Relaxed point defects in BaIn2O4 (P21/c)

Each is one defect in a periodic cell, named by the atoms that it adds and removes. Nearby atoms may have rearranged, and its site needn't be the most stable one. Unless it was free, the lattice is the bulk crystal's, which may come from another functional.

One interstitial P atom (Ba16In32O64P, charge +3), loosely relaxed in r2SCAN:
113
Lattice="0 -11.6942 0 10.4237 -5.8471 -0.0104 -4.9525 0 13.6042" pbc="T T T"
O 6.446 -14.99 0.312
In 5.459 -13.156 0.74
O 9.199 -10.535 0.744
O 9.133 -16.319 0.834
In 5.383 -7.324 0.754
O 3.957 -5.54 0.821
Ba 9.332 -13.233 0.933
O 3.978 -11.378 0.852
In 2.408 -7.33 0.916
Ba 9.291 -7.324 0.879
In 2.452 -13.196 0.957
O 1.326 -9.023 1.583
O 1.392 -3.222 1.574
O 1.374 -11.765 2.035
O 1.444 -5.939 2.121
Ba 6.909 -10.236 2.414
O 3.922 -8.301 2.389
O 3.857 -14.066 2.53
O 6.54 -12.826 2.457
O 6.58 -7.095 2.451
Ba 6.859 -4.446 2.543
In -0.118 -10.285 2.623
In 2.92 -10.25 2.571
In -0.062 -4.44 2.563
In 2.99 -4.406 2.604
O 9.213 -8.659 3.187
O -1.2 -8.669 3.399
O -1.276 -5.755 3.621
O 9.027 -17.406 3.715
In 4.99 -7.42 3.941
O 4.194 -5.348 4.064
In 7.906 -13.155 4.163
In 4.867 -13.14 4.156
O 4 -11.17 4.161
Ba 1.047 -1.555 4.176
O 1.355 -10.014 4.27
In 7.984 -7.382 4.315
Ba 1.063 -7.333 4.299
O 1.364 -4.192 4.332
O 6.436 -14.654 4.616
O 6.577 -8.956 4.569
O 6.516 -12.009 5.231
O 6.127 -6.476 5.536
O 3.92 -8.663 5.558
In 5.582 -4.403 5.745
O 3.803 -14.212 5.8
In 5.494 -10.264 5.782
In 2.493 -10.418 5.95
Ba -1.413 -4.398 5.887
Ba -1.102 -10.212 6.003
In 2.415 -4.324 6.09
O -1.273 -1.737 6.094
O -1.154 -7.321 6.251
O 1.433 -12.231 6.512
O 1.98 -6.406 6.527
In 4.012 -6.972 6.745
O 4.095 -11.334 7.026
O 4.153 -4.939 7.096
O 6.949 -15.828 7.342
In 3.023 -13.164 7.529
O 6.754 -9.948 7.484
Ba 6.411 -13.179 7.637
O 1.465 -9.568 7.616
In 0.03 -13.212 7.743
P -0.683 -7.246 7.741
O 1.519 -3.253 7.74
Ba 7.084 -7.319 7.827
O -1.125 -5.825 8.298
O -1.116 -11.456 8.414
In 1.711 -7.569 8.417
O -1.495 -8.335 8.518
O 3.967 -7.539 8.741
O -1.053 -2.979 8.843
O 4.044 -13.494 9.292
In -2.649 -10.18 9.278
Ba 4.354 -10.101 9.302
In -2.614 -4.398 9.333
O 1.311 -12.404 9.434
In 0.539 -10.438 9.379
In 0.514 -4.283 9.526
Ba 4.221 -4.443 9.554
O 1.693 -5.952 9.811
O 6.636 -11.804 9.934
O 6.617 -5.896 10.045
O 1.431 -8.786 10.333
O -3.744 -8.874 10.431
O -3.76 -2.974 10.353
In 2.451 -13.189 11.021
Ba -1.475 -13.09 10.997
In 5.486 -13.123 11.049
O -1.013 -10.38 10.964
Ba -1.519 -7.308 10.988
In 5.497 -7.285 11.106
O -1.139 -4.671 11.057
O 1.479 -3.378 11.178
O 3.91 -11.647 11.411
In 2.332 -7.24 11.432
O 4.002 -5.869 11.759
O 3.972 -8.592 11.883
O 4.061 -14.371 12.067
O 1.362 -11.888 12.713
In 3.02 -10.321 12.7
Ba -3.916 -10.221 12.783
O -3.795 -6.986 12.849
Ba -3.779 -4.346 12.75
In 2.936 -4.316 12.752
In -0.151 -10.201 12.864
O 1.381 -6.033 12.909
In -0.096 -4.303 12.853
O -3.768 -1.223 12.877
O -1.116 -8.348 13.281
O -1.074 -2.45 13.286
O 1.544 -9.041 13.516

One interstitial P atom (Ba16In32O64P, charge +5), loosely relaxed in r2SCAN:
113
Lattice="0 -11.6942 0 10.4237 -5.8471 -0.0104 -4.9525 0 13.6042" pbc="T T T"
O 6.526 -14.869 0.204
In 5.51 -13.053 0.629
O 9.096 -10.554 0.707
O 9.201 -16.283 0.784
Ba 9.322 -13.212 0.839
O 4.049 -11.291 0.832
In 5.348 -7.274 0.836
In 2.414 -7.268 0.882
Ba 9.337 -7.291 0.908
O 3.949 -5.467 0.87
In 2.474 -13.159 0.972
O 1.35 -8.937 1.625
O 1.295 -3.139 1.581
O 1.443 -11.675 2.014
O 1.408 -5.872 2.069
O 6.429 -12.816 2.446
Ba 6.841 -10.182 2.404
O 3.914 -8.211 2.418
O 6.524 -7.005 2.514
In -0.152 -4.423 2.487
Ba 6.89 -4.385 2.48
In -0.09 -10.234 2.589
In 2.951 -10.183 2.569
In 2.923 -4.378 2.572
O 3.679 -14.054 2.674
O 9.096 -8.685 3.185
O -1.218 -8.652 3.355
O 9.112 -11.617 3.53
O 9.098 -17.424 3.609
In 4.932 -7.298 4.019
In 4.865 -13.118 4.138
In 7.862 -13.146 4.077
Ba 0.941 -1.509 4.097
O 3.975 -11.123 4.185
Ba 1.019 -7.307 4.193
O 3.895 -5.333 4.238
O 1.291 -9.978 4.338
In 7.922 -7.308 4.254
O 1.154 -4.214 4.402
O 6.43 -14.665 4.628
O 6.445 -8.866 4.614
O 6.513 -11.976 5.172
O 6.297 -6.253 5.355
O 3.736 -8.553 5.542
In 5.459 -10.266 5.762
In 5.487 -4.369 5.805
Ba -1.483 -4.319 5.754
O 3.944 -14.25 5.92
Ba -1.229 -10.241 5.923
In 2.444 -4.109 5.933
In 2.458 -10.479 5.954
O -1.315 -1.677 6.047
O -1.187 -7.28 6.149
O 1.457 -12.321 6.48
In 3.599 -7.112 6.904
O 4.109 -11.353 6.997
O 3.879 -5.143 7.036
O 1.13 -6.866 7.065
O 6.846 -15.777 7.436
P -0.396 -7.034 7.43
O 6.735 -9.955 7.47
In 3.018 -13.149 7.605
Ba 6.49 -13.132 7.573
Ba 6.982 -7.315 7.702
O 1.553 -3.331 7.727
In 0.008 -1.597 7.679
O 1.75 -9.759 7.869
O -0.868 -5.736 8.123
O -1.096 -11.477 8.37
O -0.58 -8.22 8.395
O -1.03 -3.004 8.828
O 3.907 -7.568 8.866
In 1.786 -8.001 8.968
O 4.165 -13.476 9.267
In -2.606 -10.265 9.302
Ba 4.448 -10.198 9.311
In -2.591 -4.335 9.311
O 1.356 -12.598 9.382
In 0.578 -10.667 9.458
In 0.547 -4.384 9.507
Ba 4.332 -4.42 9.502
O 6.778 -11.826 9.867
O 6.584 -5.931 9.973
O 1.252 -6.368 10.117
O 6.643 -8.822 10.335
O -3.593 -8.829 10.357
O 1.674 -9.27 10.717
O -1.017 -10.402 10.929
Ba -1.433 -7.263 10.887
In 2.546 -13.269 10.993
In 5.588 -13.118 11.011
Ba -1.505 -1.461 11.006
In 5.498 -7.272 11.124
O -1.098 -4.61 11.065
O 1.654 -3.514 11.056
O 3.971 -11.707 11.419
O 3.944 -5.897 11.673
In 2.307 -7.338 11.766
O 4.183 -14.431 11.977
O 4.075 -8.581 12.002
O 1.355 -11.837 12.608
In 2.991 -10.31 12.593
In 2.998 -4.319 12.714
Ba -3.836 -10.169 12.801
In -0.113 -10.111 12.812
O -3.779 -6.952 12.827
Ba -3.812 -4.316 12.762
In -0.057 -4.284 12.877
O -3.698 -1.158 12.854
O 1.435 -5.942 13.099
O -1.09 -8.268 13.241
O -1.046 -2.438 13.343
O 1.588 -8.892 13.493

One interstitial P atom (Ba16In32O64P, atomic moments summing to 0.7 μB), loosely relaxed in r2SCAN:
113
Lattice="0 -11.6942 0 10.4237 -5.8471 -0.0104 -4.9525 0 13.6042" pbc="T T T"
O 6.492 -14.95 0.229
O 6.429 -9.348 0.305
O 9.193 -16.361 0.702
In 5.533 -13.106 0.748
O 9.14 -10.508 0.746
Ba 9.227 -13.162 0.84
Ba 9.316 -7.348 0.838
In 2.475 -13.13 1.009
O 4.023 -11.4 0.962
In 2.395 -7.243 0.971
O 3.841 -5.431 0.969
In 5.308 -7.668 1.158
O 1.347 -8.957 1.646
O 1.327 -3.128 1.572
O 1.429 -11.69 2.084
O 1.376 -5.867 2.128
O 6.53 -12.872 2.525
In -0.123 -10.255 2.537
In -0.119 -4.399 2.557
Ba 6.865 -4.442 2.579
O 3.794 -14.031 2.651
Ba 6.933 -10.292 2.699
In 2.931 -10.201 2.663
O 3.851 -8.194 2.696
O 6.482 -7.079 2.745
In 2.915 -4.329 2.675
O 9.125 -14.516 3.166
O 9.148 -8.65 3.183
O -1.295 -11.584 3.622
O -1.28 -5.735 3.668
In 4.922 -13.124 4.205
O 4.046 -11.105 4.234
Ba 0.977 -7.366 4.192
O 4.049 -5.257 4.249
Ba 1.007 -1.46 4.216
In 7.985 -13.201 4.288
O 1.341 -9.98 4.319
In 7.997 -7.344 4.328
O 1.353 -4.062 4.3
In 4.949 -7.256 4.359
O 6.458 -14.675 4.677
O 6.498 -8.825 4.84
O 6.515 -11.967 5.252
O 6.566 -6.082 5.362
O 3.927 -14.279 5.921
In 5.486 -10.246 5.917
O 3.901 -8.448 5.903
In 5.486 -4.348 5.891
Ba -1.32 -10.274 5.967
In 2.455 -10.255 6.04
Ba -1.26 -4.431 6.013
In 2.462 -4.393 6.016
O -1.272 -7.604 6.093
O -1.206 -1.771 6.074
O 1.436 -6.247 6.421
O 1.472 -12.111 6.534
O 4.037 -11.233 7.087
O 4.047 -5.359 7.069
In 3.061 -13.119 7.548
In 3.062 -7.218 7.468
O 6.768 -15.71 7.56
O 6.815 -9.993 7.585
O 1.576 -9.044 7.606
O 1.606 -3.217 7.633
In 0.061 -13.167 7.741
Ba 6.853 -13.072 7.689
In 0.08 -7.312 7.725
Ba 6.848 -7.301 7.715
O -1.045 -11.453 8.377
O -0.977 -5.628 8.457
O -0.916 -8.714 8.915
O -0.921 -2.899 8.894
O 4.33 -7.63 9.109
O 1.681 -6.378 9.123
O 4.184 -13.369 9.276
O 1.424 -12.321 9.348
In -2.477 -10.16 9.342
Ba 4.474 -16.023 9.398
In 0.592 -10.28 9.352
Ba 4.541 -10.261 9.428
In 0.64 -4.423 9.389
In -2.434 -4.34 9.404
O -3.631 -0.054 10.028
O -3.641 -5.902 10.064
O -3.653 -8.853 10.452
O -3.574 -2.968 10.474
In 2.746 -7.551 10.579
O 2.045 -9.575 10.667
O 1.85 -3.475 10.822
In 2.541 -13.147 10.941
Ba -1.341 -13.07 10.976
In 5.582 -13.111 11.062
O -0.955 -10.436 11.08
Ba -1.458 -7.293 11.074
In 5.646 -7.239 11.11
O -0.932 -4.623 11.13
O 3.963 -5.897 11.45
O 4.032 -11.709 11.592
O 1.073 -7.193 11.818
O 4.189 -14.387 12.041
O 4.215 -8.598 12.004
In 2.954 -10.228 12.614
In 3.019 -4.302 12.571
O 1.39 -12.004 12.664
Ba -3.801 -10.141 12.82
Ba -3.892 -4.326 12.788
In -0.125 -10.271 12.934
O -3.756 -6.97 12.89
O -3.72 -1.084 12.925
P 1.412 -6.281 13.041
In -0.208 -4.231 13.025
O -1.06 -2.37 13.356
O -1.196 -8.464 13.476

One interstitial P atom (Ba16In32O64P, charge +2, atomic moments summing to 0.7 μB), loosely relaxed in r2SCAN:
113
Lattice="0 -11.6942 0 10.4237 -5.8471 -0.0104 -4.9525 0 13.6042" pbc="T T T"
O 6.474 -9.161 0.194
In 5.524 -7.277 0.18
O 6.519 -15.071 0.258
O 4.06 -5.578 0.608
O 9.245 -16.338 0.684
In 5.501 -13.205 0.736
O 9.177 -10.487 0.728
Ba 9.152 -13.148 0.796
Ba 9.401 -7.319 0.829
In 2.434 -7.221 0.838
In 2.485 -13.185 0.901
O 3.957 -11.483 0.869
O 1.359 -3.142 1.56
O 1.582 -8.986 1.728
O 1.324 -11.801 2.024
O 1.561 -5.836 2.115
O 5.971 -7.124 2.295
O 6.566 -12.846 2.457
In -0.118 -10.249 2.524
In -0.07 -4.397 2.527
O 3.874 -14.029 2.556
In 2.875 -10.485 2.648
Ba 6.982 -10.234 2.595
O 4.543 -9.169 2.592
Ba 6.828 -4.422 2.617
In 2.96 -4.289 2.649
P 4.539 -7.652 2.755
O 9.146 -14.513 3.132
O 9.091 -8.666 3.188
O 9.017 -5.775 3.484
O -1.169 -5.76 3.616
In 4.95 -13.095 4.157
In 8.011 -13.142 4.222
Ba 0.984 -7.381 4.171
Ba 1.002 -1.488 4.226
O 3.851 -11.287 4.348
O 1.272 -10.057 4.349
O 4.137 -5.007 4.277
O 1.375 -4.079 4.305
In 8.018 -7.342 4.4
O 6.48 -14.548 4.664
O 6.365 -8.593 4.849
O 6.556 -11.819 5.128
In 4.814 -6.943 5.139
O 6.676 -5.902 5.321
In 5.527 -15.858 5.928
In 5.455 -10.201 5.873
O 3.944 -14.331 5.978
Ba -1.312 -10.241 5.954
O -1.27 -7.588 6.028
Ba -1.238 -4.421 5.973
In 2.495 -4.433 6.021
In 2.418 -10.335 6.078
O 3.831 -8.56 6.125
O -1.167 -1.743 6.078
O 1.479 -6.287 6.487
O 1.483 -12.187 6.563
O 4.181 -5.665 6.889
O 4.074 -11.281 7.104
O 6.782 -9.942 7.517
O 6.698 -15.617 7.609
In 3.082 -13.144 7.556
Ba 6.814 -12.977 7.631
O 1.507 -9.112 7.672
In -0.009 -7.313 7.694
In 2.911 -7.319 7.697
O 1.674 -3.305 7.7
In 0.062 -13.122 7.795
Ba 6.948 -7.286 7.777
O -1.107 -11.433 8.362
O -1.069 -5.625 8.363
O -0.965 -2.885 8.833
O -0.999 -8.708 8.874
Ba 4.456 -16.061 9.323
O 4.082 -13.435 9.321
O 4.147 -7.545 9.316
O 1.484 -6.41 9.29
In -2.507 -4.336 9.337
O 1.352 -12.244 9.431
In 0.517 -10.227 9.431
Ba 4.453 -10.168 9.395
In -2.526 -10.137 9.36
In 0.552 -4.411 9.364
O 6.699 -11.739 10.012
O 6.73 -5.879 9.987
O -3.662 -2.948 10.367
O -3.7 -8.833 10.474
O 1.684 -9.285 10.931
Ba -1.492 -7.252 10.943
In 2.577 -7.318 10.914
In 2.461 -13.157 10.978
Ba -1.399 -13.087 10.97
In 5.499 -13.103 11.035
O -1.079 -4.652 11.009
O 1.543 -3.455 11.008
O -1.047 -10.472 11.104
In 5.578 -7.23 11.064
O 3.968 -11.63 11.508
O 4.05 -5.754 11.479
O 4.039 -14.331 12.009
O 4.132 -8.497 12.04
O 1.49 -6.066 12.442
In 2.968 -10.182 12.608
In 3.015 -4.349 12.612
O 1.41 -11.978 12.75
Ba -3.832 -4.318 12.707
In -0.013 -4.258 12.717
Ba -3.791 -10.155 12.773
O -3.707 -1.136 12.849
In -0.084 -10.286 12.915
O -3.855 -6.986 12.892
O -1.129 -8.399 13.295
O -1.028 -2.484 13.291

One interstitial P atom (Ba16In32O64P, charge +4, atomic moments summing to 0.7 μB), loosely relaxed in r2SCAN:
113
Lattice="0 -11.6942 0 10.4237 -5.8471 -0.0104 -4.9525 0 13.6042" pbc="T T T"
O 6.517 -14.88 0.228
In 5.506 -13.058 0.636
O 9.096 -10.567 0.719
O 9.205 -16.278 0.785
Ba 9.32 -13.218 0.848
O 4.047 -11.291 0.822
In 5.346 -7.279 0.842
In 2.473 -13.157 0.945
In 2.416 -7.265 0.884
Ba 9.349 -7.286 0.901
O 3.944 -5.468 0.856
O 1.358 -8.939 1.614
O 1.306 -3.145 1.563
O 1.448 -11.677 1.998
O 1.418 -5.882 2.087
O 6.452 -12.799 2.438
Ba 6.852 -10.17 2.418
O 3.925 -8.203 2.428
O 6.54 -7.026 2.507
In -0.133 -4.43 2.489
Ba 6.895 -4.403 2.5
O 3.704 -14.043 2.632
In -0.076 -10.228 2.585
In 2.961 -10.179 2.566
In 2.939 -4.371 2.568
O 9.127 -8.689 3.177
O -1.215 -8.655 3.36
O -1.285 -11.591 3.6
O -1.283 -5.773 3.567
In 4.868 -13.116 4.128
In 7.868 -13.141 4.084
In 4.954 -7.292 4.052
Ba 0.98 -1.51 4.096
O 3.975 -11.14 4.17
Ba 1.026 -7.306 4.222
In 7.957 -7.313 4.238
O 3.963 -5.3 4.209
O 1.302 -9.974 4.328
O 1.196 -4.208 4.383
O 6.432 -14.645 4.621
O 6.489 -8.854 4.635
O 6.517 -11.956 5.163
O 6.402 -6.193 5.297
O 3.804 -8.617 5.558
In 5.457 -10.254 5.76
In 5.504 -4.362 5.796
Ba -1.471 -4.32 5.771
O 3.929 -14.238 5.896
Ba -1.233 -10.261 5.916
In 2.469 -4.146 5.942
In 2.471 -10.469 5.956
O -1.292 -1.689 6.042
O -1.274 -7.325 6.173
O 1.453 -12.301 6.483
In 3.604 -7.137 6.945
O 4.116 -11.374 7.001
O 3.938 -5.135 7.041
O 1.024 -6.865 7.09
O 6.863 -15.75 7.429
O 6.732 -9.949 7.471
P -0.486 -7.068 7.457
In 3.017 -13.159 7.591
Ba 6.471 -13.116 7.567
Ba 6.982 -7.307 7.666
O 1.55 -3.34 7.725
In 0.014 -1.596 7.682
O 1.74 -9.747 7.871
O -0.98 -5.778 8.155
O -1.104 -11.485 8.367
O -0.652 -8.259 8.421
O -1.033 -3.016 8.814
In 1.784 -7.978 8.958
O 3.924 -7.546 8.963
O 4.143 -13.478 9.278
In -2.605 -10.248 9.292
Ba 4.433 -10.198 9.303
In -2.601 -4.342 9.305
O 1.342 -12.592 9.389
In 0.568 -10.656 9.452
In 0.538 -4.382 9.509
Ba 4.331 -4.415 9.506
O 6.748 -11.82 9.877
O 6.588 -5.928 9.952
O 1.219 -6.361 10.12
O 6.638 -8.824 10.327
O -3.613 -8.835 10.367
O 1.666 -9.257 10.718
O -1.026 -10.401 10.928
Ba -1.449 -7.257 10.896
In 2.531 -13.261 10.998
In 5.573 -13.119 11.017
Ba -1.522 -1.458 10.982
In 5.468 -7.274 11.075
O -1.117 -4.607 11.065
O 1.63 -3.507 11.075
O 3.966 -11.697 11.417
O 3.938 -5.887 11.675
In 2.305 -7.337 11.759
O 4.165 -14.422 11.989
O 4.075 -8.578 12.026
O 1.359 -11.845 12.61
In 2.99 -10.309 12.602
Ba -3.822 -4.308 12.746
In 2.988 -4.317 12.723
Ba -3.841 -10.178 12.794
In -0.111 -10.113 12.807
O -3.783 -6.946 12.831
O -3.71 -1.162 12.824
In -0.06 -4.283 12.871
O 1.434 -5.947 13.101
O -1.094 -8.271 13.241
O -1.043 -2.429 13.315
O 1.582 -8.904 13.504

One interstitial Fe atom (Ba16FeIn32O64, charge +2, atomic moments summing to 3.8 μB), loosely relaxed in r2SCAN:
113
Lattice="0 -11.6942 0 10.4237 -5.8471 -0.0104 -4.9525 0 13.6042" pbc="T T T"
O 6.423 -15.174 0.287
O 6.555 -9.467 0.262
O 9.231 -16.316 0.74
Fe 7.494 -11.624 0.678
O 9.117 -10.679 0.655
In 5.596 -7.411 0.707
In 5.326 -13.42 0.848
Ba 9.657 -13.446 0.892
In 2.418 -13.152 0.938
O 3.991 -11.478 0.913
Ba 9.306 -7.284 0.888
O 4.073 -5.617 0.898
In 2.597 -7.32 0.978
O 1.434 -9.026 1.578
O 1.343 -3.169 1.604
O 1.461 -5.903 2.046
O 6.856 -12.726 2.106
O 1.462 -11.766 2.142
O 6.588 -7.151 2.484
In -0.113 -4.452 2.535
O 3.967 -14.037 2.568
In -0.043 -10.306 2.589
In 2.96 -10.225 2.633
O 3.926 -8.264 2.644
Ba 6.937 -4.499 2.609
In 2.967 -4.37 2.597
Ba 6.633 -10.07 2.867
O 9.089 -8.743 3.172
O 9.174 -14.597 3.268
O -1.215 -11.667 3.596
O -1.232 -5.775 3.629
In 7.984 -13.177 4.224
O 4.085 -11.102 4.197
Ba 1.032 -7.339 4.228
In 4.921 -7.229 4.231
O 4.084 -5.254 4.166
In 4.809 -13.105 4.345
O 1.375 -9.972 4.311
In 8.021 -7.343 4.301
O 1.392 -4.138 4.286
Ba 0.99 -1.536 4.252
O 6.366 -14.563 4.573
O 6.427 -8.66 4.943
O 6.516 -11.878 5.151
O 6.593 -5.981 5.158
In 5.456 -4.329 5.811
O 3.859 -14.286 5.933
Ba -1.317 -10.238 5.942
In 5.423 -10.2 5.93
O 3.85 -8.46 5.937
Ba -1.321 -4.446 5.976
In 2.398 -10.239 6.082
O -1.307 -7.572 6.067
In 2.413 -4.408 6.062
O -1.242 -1.78 6.076
O 1.42 -6.262 6.529
O 1.425 -12.109 6.555
O 4.006 -11.281 7.048
O 4.04 -5.41 7.004
O 6.731 -15.721 7.472
In 2.994 -13.113 7.593
O 6.714 -9.947 7.576
In 3.018 -7.252 7.551
Ba 6.806 -7.247 7.61
Ba 6.825 -13.068 7.663
O 1.55 -9.056 7.682
In -0.001 -7.298 7.737
O 1.574 -3.218 7.684
In 0.002 -13.145 7.765
O -1.088 -11.436 8.356
O -1.092 -5.606 8.385
O -1.001 -8.726 8.87
O -0.985 -2.882 8.906
Ba 4.444 -16.007 9.344
O 4.08 -13.401 9.315
In -2.541 -10.171 9.294
Ba 4.487 -10.16 9.331
O 4.117 -7.523 9.285
O 1.431 -6.353 9.335
O 1.375 -12.25 9.423
In 0.514 -10.242 9.388
In 0.527 -4.393 9.402
In -2.522 -4.335 9.366
O 6.693 -11.749 10.012
O 6.743 -5.913 9.952
O -3.715 -8.836 10.375
O -3.694 -2.998 10.454
O 1.652 -9.21 10.871
In 2.521 -7.193 10.922
In 2.476 -13.191 10.988
Ba -1.398 -13.128 11.027
Ba -1.422 -7.325 11.019
In 5.571 -7.218 11.036
O 1.613 -3.497 11.008
In 5.538 -13.095 11.062
O -1.053 -10.487 11.107
O -1.086 -4.701 11.098
O 3.935 -11.601 11.454
O 4.035 -5.706 11.489
O 4.08 -14.312 12.058
O 4.106 -8.353 12.07
In 2.984 -10.011 12.325
Ba -3.786 -10.186 12.694
O 1.465 -6.222 12.706
Ba -3.715 -4.357 12.745
In 2.984 -4.339 12.653
O 1.314 -12.149 12.771
O -3.625 -7.049 12.848
In -0.057 -4.464 12.845
In -0.105 -10.328 12.921
O -3.743 -1.108 12.866
O -0.951 -8.401 13.375
O -1.186 -2.646 13.354

One interstitial Fe atom (Ba16FeIn32O64, charge +4, atomic moments summing to 3.8 μB), loosely relaxed in r2SCAN:
113
Lattice="0 -11.6942 0 10.4237 -5.8471 -0.0104 -4.9525 0 13.6042" pbc="T T T"
O 6.503 -9.63 0.19
O 6.398 -15.207 0.352
O 9.043 -10.81 0.665
In 5.588 -7.386 0.725
O 9.277 -16.269 0.776
In 5.349 -13.426 0.835
In 2.43 -13.179 0.944
O 4.085 -5.639 0.892
O 4.03 -11.529 0.989
In 2.612 -7.346 1.007
Ba 9.349 -7.264 0.984
Ba 9.738 -13.433 1.171
O 7.159 -12.529 1.421
O 1.495 -9.073 1.624
O 1.398 -3.215 1.62
O 1.507 -5.938 2.106
O 1.494 -11.8 2.16
O 6.817 -7.244 2.324
O 4.072 -14.036 2.565
In -0.002 -10.343 2.644
O 3.976 -8.265 2.643
Ba 6.955 -4.592 2.627
In 3.052 -4.394 2.587
In 3.009 -10.249 2.678
Ba 6.885 -10.219 2.726
In 0.007 -4.493 2.652
O 9.164 -8.832 3.225
O 9.15 -14.697 3.388
O -1.176 -11.744 3.599
O -1.184 -5.891 3.608
O 4.174 -5.278 4.122
O 4.052 -11.15 4.273
O 1.4 -9.99 4.329
Ba 1.117 -7.378 4.312
In 8.028 -7.412 4.286
In 4.91 -7.3 4.288
O 1.474 -4.139 4.301
Ba 1.025 -1.54 4.289
In 8.049 -13.25 4.387
In 4.782 -13.141 4.415
O 6.363 -14.578 4.53
O 6.435 -8.76 4.82
O 6.538 -11.914 5.095
O 6.59 -6.062 5.142
In 5.476 -4.371 5.778
In 5.437 -10.236 5.884
O 3.879 -14.295 6.013
Ba -1.293 -10.297 5.958
O 3.86 -8.461 5.95
Ba -1.333 -4.461 6.01
In 2.416 -10.252 6.101
In 2.409 -4.387 6.121
O -1.255 -1.807 6.083
O -1.293 -7.599 6.156
O 1.392 -6.227 6.542
O 1.41 -12.091 6.568
O 4.045 -5.444 6.959
O 4.029 -11.284 7.089
O 6.709 -15.704 7.454
In 2.978 -13.075 7.631
O 6.678 -9.984 7.579
O 1.516 -9.028 7.648
Ba 6.791 -7.268 7.616
In 3 -7.244 7.556
Ba 6.832 -13.058 7.738
O 1.586 -3.168 7.735
In -0.026 -13.129 7.763
In -0.003 -7.269 7.793
O -1.128 -11.434 8.373
O -1.183 -5.625 8.432
O -1.082 -8.7 8.868
O -1.033 -2.875 8.892
Ba 4.439 -15.967 9.238
O 1.447 -6.201 9.242
In -2.59 -10.159 9.295
In 0.445 -10.192 9.336
O 4.07 -7.469 9.328
O 1.364 -12.167 9.372
Ba 4.473 -10.163 9.355
In -2.584 -4.339 9.403
In 0.457 -4.342 9.407
O 4.007 -13.309 9.455
O 6.713 -5.908 9.923
O 6.537 -11.685 10.141
O 6.63 -14.684 10.387
O -3.771 -2.985 10.454
O 1.43 -8.831 10.661
In 2.342 -13.215 10.908
In 2.51 -6.873 10.88
Ba -1.465 -13.112 11.019
In 5.549 -7.161 11.044
O 1.567 -3.508 11.047
O -1.074 -10.472 11.111
Ba -1.414 -7.332 11.052
O -1.142 -4.685 11.108
In 5.497 -13.129 11.171
O 4.087 -5.482 11.478
O 3.542 -11.425 11.789
In 2.674 -9.566 12.079
O 4.021 -8.121 12.131
O 3.889 -13.99 12.288
O 1.198 -12.238 12.625
In 3.01 -15.912 12.732
Ba -3.826 -10.204 12.738
O 1.446 -6.179 12.693
In -0.053 -4.461 12.832
Ba -3.686 -4.36 12.754
O -3.645 -7.072 12.901
O -3.727 -1.112 12.865
In -0.251 -10.381 12.976
O -1.186 -2.653 13.348
O -0.934 -8.41 13.4
Fe 2.757 -11.707 13.527

One interstitial Fe atom (Ba16FeIn32O64), loosely relaxed in r2SCAN:
113
Lattice="0 -11.6942 0 10.4237 -5.8471 -0.0104 -4.9525 0 13.6042" pbc="T T T"
O 6.442 -15.106 0.245
O 6.501 -9.234 0.249
O 3.981 -11.614 0.356
O 9.102 -16.419 0.714
In 5.469 -13.239 0.687
O 9.216 -10.526 0.726
In 5.465 -7.4 0.746
Ba 9.276 -13.197 0.808
Ba 9.212 -7.364 0.8
O 4.028 -5.629 0.829
In 2.454 -13.163 0.854
Fe 2.754 -10.184 0.902
In 2.446 -7.243 0.956
O 1.232 -8.926 1.371
O 1.357 -3.085 1.609
O 1.608 -11.545 1.891
O 1.466 -5.783 2.058
O 6.529 -12.875 2.45
In -0.041 -10.256 2.452
O 6.535 -7.071 2.482
In -0.071 -4.392 2.535
O 3.855 -14 2.585
Ba 6.94 -10.27 2.598
Ba 6.927 -4.434 2.576
In 2.984 -4.305 2.629
O 3.589 -7.821 2.857
O 9.146 -8.684 3.148
O 9.191 -14.543 3.15
In 3.187 -9.948 3.18
O -1.153 -11.64 3.556
O -1.226 -5.752 3.592
Ba 1.105 -13.111 4.108
In 4.988 -13.151 4.185
In 8.037 -13.185 4.236
Ba 1.03 -7.295 4.19
In 8.03 -7.348 4.249
In 4.978 -7.161 4.247
O 4.144 -5.124 4.206
O 1.386 -4.067 4.313
O 1.388 -9.935 4.412
O 4.021 -11.247 4.546
O 6.513 -14.631 4.691
O 6.412 -8.775 4.714
O 6.605 -11.896 5.194
O 6.619 -6.03 5.198
In 5.474 -4.331 5.842
O 3.948 -14.305 5.944
Ba -1.309 -10.264 5.89
In 5.477 -10.237 5.923
Ba -1.293 -4.42 5.939
O 3.885 -8.506 5.952
O -1.218 -7.614 6.035
In 2.461 -4.397 6.046
O -1.234 -1.774 6.044
In 2.437 -10.295 6.208
O 1.467 -12.178 6.515
O 1.464 -6.275 6.524
O 4.065 -5.453 7.013
O 4.06 -11.268 7.212
O 6.73 -15.758 7.505
O 6.786 -9.89 7.528
In 3.043 -7.285 7.538
In 3.065 -13.143 7.556
Ba 6.856 -13.104 7.635
Ba 6.848 -7.248 7.633
In 0.033 -13.169 7.738
O 1.565 -9.084 7.747
In 0.026 -7.301 7.737
O 1.615 -3.253 7.695
O -1.099 -11.455 8.292
O -1.065 -5.595 8.331
O -1.021 -8.704 8.854
O -0.965 -2.876 8.907
Ba 4.389 -16.051 9.336
O 4.068 -13.451 9.332
In -2.541 -10.19 9.288
O 4.093 -7.57 9.286
In -2.503 -4.352 9.338
O 1.379 -12.257 9.383
In 0.495 -10.262 9.359
Ba 4.471 -10.178 9.448
O 1.413 -6.423 9.37
In 0.529 -4.426 9.396
O 6.712 -11.772 9.939
O 6.667 -5.897 9.978
O -3.711 -8.823 10.339
O -3.664 -2.993 10.409
In 2.485 -13.19 10.961
Ba -1.449 -13.101 11.035
In 5.545 -13.098 11.033
O -1.091 -10.482 10.977
O 1.536 -9.359 11.027
In 2.443 -7.353 10.976
In 5.502 -7.294 11.005
O 1.614 -3.508 10.982
Ba -1.455 -7.35 11.065
O -1.076 -4.732 11.056
O 4.022 -11.673 11.528
O 3.946 -5.824 11.5
O 4.101 -14.408 12.018
O 4.044 -8.558 11.978
Ba -4.092 -10.234 12.546
In 2.915 -4.389 12.613
O 1.498 -12.073 12.675
In 0.077 -10.254 12.662
In 3.01 -10.265 12.661
O 1.348 -6.254 12.681
O -3.659 -6.947 12.798
In -0.078 -4.444 12.83
Ba -3.779 -4.314 12.764
O -3.84 -1.21 12.835
O -1.117 -2.648 13.322
O -1.137 -8.616 13.539
